Relaxed structures: Fm-3m HoAs(100) on Fm-3m Pt(100)

1 cell of HoAs(100) on 2 of Pt(100), with [01-1] along [001]; the film is strained by −3.4% and −3.4% in the plane and +1.0% along its normal. The learned potential PET-MAD placed the film on the substrate, for up to three pairs of terminations. DFT then relaxed up to 6 Å on each side of the interface, with the rest of the substrate held and the rest of the film rigid, and the same atoms of each slab alone.

The interface (4 As, 4 Ho and 12 Pt atoms), relaxed in r2SCAN+rVV10:
20
Lattice="2.7828 2.7828 0 -2.7828 2.7828 0 0 0 34.56" pbc="T T F"
Pt -1.391 1.393 6.912
Pt 1.392 1.393 6.912
Pt 0 2.783 8.824
Pt 2.782 2.782 8.824
Pt 1.39 1.391 10.785
Pt 1.39 4.174 10.785
Pt 0 2.782 12.716
Pt 0 5.564 12.716
Pt -1.39 4.172 14.628
Pt 1.392 4.172 14.722
Pt 0.002 2.779 16.712
Pt 0.002 5.561 16.712
As 1.394 4.167 18.587
Ho -1.389 4.167 18.891
As -1.388 4.165 21.701
Ho 1.395 4.165 21.669
As 1.395 4.164 24.547
Ho -1.387 4.163 24.577
Ho 1.393 4.164 27.398
As -1.389 4.165 27.569

The strained slab of Fm-3m HoAs(100) alone (4 As and 4 Ho atoms), relaxed in r2SCAN+rVV10:
8
Lattice="2.7828 2.7828 0 -2.7828 2.7828 0 0 0 22.4" pbc="T T F"
As 1.397 4.157 6.773
Ho -1.385 4.157 6.947
Ho 1.398 4.156 9.736
As -1.385 4.156 9.78
As 1.399 4.155 12.649
Ho -1.382 4.154 12.679
Ho 1.397 4.155 15.5
As -1.384 4.155 15.671
